Relaxed structures: Fm-3m Co2MnSi(110) on Fd-3m ZnAl2O4(110)

2 cells of Co2MnSi(110) on 1 of ZnAl2O4(110), with [001] along [1-10]; the film is strained by +2.3% and +2.3% in the plane and −2.5% along its normal. The learned potential PET-MAD placed the film on the substrate, for up to three pairs of terminations. DFT then relaxed up to 6 Å on each side of the interface, with the rest of the substrate held and the rest of the film rigid, and the same atoms of each slab alone.

The interface (28 Al, 24 Co, 12 Mn, 56 O, 12 Si and 14 Zn atoms), relaxed in r2SCAN+rVV10:
146
Lattice="5.7 0 0 0 8.0611 0 0 0 44.8" pbc="T T F"
O 2.866 4.608 6.626
O 2.851 1.198 7.109
Al 2.853 3.015 7.157
Zn 2.852 5.989 7.934
O 1.526 2.832 8.383
O 4.173 2.827 8.391
O 1.37 7.19 8.38
O 4.332 7.191 8.383
Al 1.566 0.882 8.451
Al 4.135 0.881 8.456
Zn 5.697 3.913 8.515
O 0.002 0.923 9.441
Al 0.001 7.003 9.584
O 2.848 1.16 9.732
Al 2.848 3.041 9.851
O 2.85 4.896 9.888
O 0 5.151 9.89
Zn 0 1.968 11.154
O 1.558 3.135 11.195
O 4.139 3.135 11.196
Al 1.438 5.068 11.163
Al 4.261 5.068 11.162
O 1.243 6.94 11.167
O 4.456 6.94 11.168
Zn 2.85 7.971 11.234
O 2.85 4.924 12.432
O 0 5.153 12.432
Al 2.85 3.023 12.594
Al 0 7.053 12.594
O 0 0.893 12.756
O 2.85 1.122 12.756
Al 1.425 1.008 14.019
Al 4.275 1.008 14.019
O 1.587 2.908 14.019
O 4.113 2.908 14.019
Zn 0 4.03 14.019
Zn 2.85 6.046 14.019
O 1.263 7.168 14.019
O 4.437 7.168 14.019
O 0 0.893 15.282
O 2.85 1.122 15.282
Al 2.85 3.023 15.444
Al 0 7.053 15.444
O 2.85 4.924 15.606
O 0 5.153 15.606
Zn 2.85 0 16.869
Zn 0 2.015 16.869
O 1.587 3.137 16.869
O 4.113 3.137 16.869
Al 1.425 5.038 16.869
Al 4.275 5.038 16.869
O 1.263 6.939 16.869
O 4.437 6.939 16.869
O 2.85 4.924 18.132
O 0 5.153 18.132
Al 2.85 3.023 18.294
Al 0 7.053 18.294
O 0 0.893 18.456
O 2.85 1.122 18.456
Al 1.425 1.008 19.719
Al 4.275 1.008 19.719
O 1.587 2.908 19.719
O 4.113 2.908 19.719
Zn 0 4.03 19.719
Zn 2.85 6.046 19.719
O 1.263 7.168 19.719
O 4.437 7.168 19.719
O 0 0.893 20.982
O 2.85 1.122 20.982
Al 2.85 3.023 21.144
Al 0 7.053 21.144
O 2.85 4.924 21.306
O 0 5.153 21.306
O 1.575 3.143 22.547
O 4.126 3.143 22.546
Zn 2.85 7.973 22.491
Zn 0 2.015 22.567
Al 1.421 5.045 22.578
Al 4.278 5.045 22.578
O 1.243 6.925 22.581
O 4.457 6.925 22.581
O 2.85 4.92 23.826
Al 2.85 3.054 23.924
O 0 5.116 23.909
O 2.848 1.162 23.996
Al 0.001 6.998 24.119
O 0.001 0.948 24.228
Al 1.527 0.937 25.242
Al 4.173 0.936 25.239
O 1.323 7.245 25.349
O 4.378 7.247 25.347
O 1.551 2.85 25.36
O 4.152 2.842 25.356
Zn 2.85 6.123 25.436
Zn 5.697 4.013 25.542
O 2.849 1.083 26.562
Al 2.853 3.019 26.668
O 2.894 4.787 26.767
Mn 2.849 1.019 28.567
Mn 2.844 5.026 28.624
Co 1.358 7.047 28.584
Co 4.338 7.045 28.584
Co 1.271 3.024 28.7
Co 4.425 3.023 28.704
Si 0.005 5.049 28.844
Si 5.698 0.996 28.857
Co 1.456 1.007 30.637
Co 4.242 1.007 30.637
Si 2.849 3.021 30.608
Co 4.252 5.037 30.649
Si 2.849 7.051 30.574
Mn 5.699 7.053 30.618
Mn 0 3.022 30.72
Co 1.449 5.037 30.652
Si 0 1 32.583
Mn 2.849 1.005 32.599
Co 1.454 3.025 32.604
Co 4.246 3.024 32.604
Mn 2.85 5.045 32.601
Si 5.699 5.05 32.595
Co 1.441 7.055 32.572
Co 4.258 7.055 32.572
Co 1.425 1.008 34.534
Co 4.275 1.008 34.534
Mn 0 3.024 34.534
Si 2.85 3.024 34.534
Co 1.425 5.039 34.534
Co 4.275 5.039 34.534
Mn 0 7.054 34.534
Si 2.85 7.054 34.534
Si 0 1.008 36.455
Mn 2.85 1.008 36.455
Co 1.425 3.024 36.455
Co 4.275 3.024 36.455
Si 0 5.039 36.455
Mn 2.85 5.039 36.455
Co 1.425 7.054 36.455
Co 4.275 7.054 36.455
Co 1.425 1.008 38.376
Co 4.275 1.008 38.376
Mn 0 3.024 38.376
Si 2.85 3.024 38.376
Co 1.425 5.039 38.376
Co 4.275 5.039 38.376
Mn 0 7.054 38.376
Si 2.85 7.054 38.376

The strained slab of Fm-3m Co2MnSi(110) alone (24 Co, 12 Mn and 12 Si atoms), relaxed in r2SCAN+rVV10:
48
Lattice="5.7 0 0 0 8.0611 0 0 0 23.04" pbc="T T F"
Mn 2.85 1.114 6.59
Mn 2.85 5.144 6.59
Si 0 1.114 6.747
Co 1.345 3.129 6.661
Co 4.355 3.129 6.661
Si 0 5.144 6.747
Co 1.345 7.16 6.661
Co 4.355 7.16 6.661
Si 2.85 3.129 8.542
Si 2.85 7.16 8.542
Co 1.433 1.114 8.608
Co 4.267 1.114 8.608
Mn 0 3.129 8.614
Co 1.433 5.144 8.608
Co 4.267 5.144 8.608
Mn 0 7.16 8.614
Si 0 1.114 10.535
Mn 2.85 1.114 10.544
Co 1.446 3.129 10.537
Co 4.254 3.129 10.537
Si 0 5.144 10.535
Mn 2.85 5.144 10.544
Co 1.446 7.16 10.537
Co 4.254 7.16 10.537
Co 1.425 1.114 12.48
Co 4.275 1.114 12.48
Mn 0 3.129 12.48
Si 2.85 3.129 12.48
Co 1.425 5.144 12.48
Co 4.275 5.144 12.48
Mn 0 7.16 12.48
Si 2.85 7.16 12.48
Si 0 1.114 14.401
Mn 2.85 1.114 14.401
Co 1.425 3.129 14.401
Co 4.275 3.129 14.401
Si 0 5.144 14.401
Mn 2.85 5.144 14.401
Co 1.425 7.16 14.401
Co 4.275 7.16 14.401
Co 1.425 1.114 16.322
Co 4.275 1.114 16.322
Mn 0 3.129 16.322
Si 2.85 3.129 16.322
Co 1.425 5.144 16.322
Co 4.275 5.144 16.322
Mn 0 7.16 16.322
Si 2.85 7.16 16.322
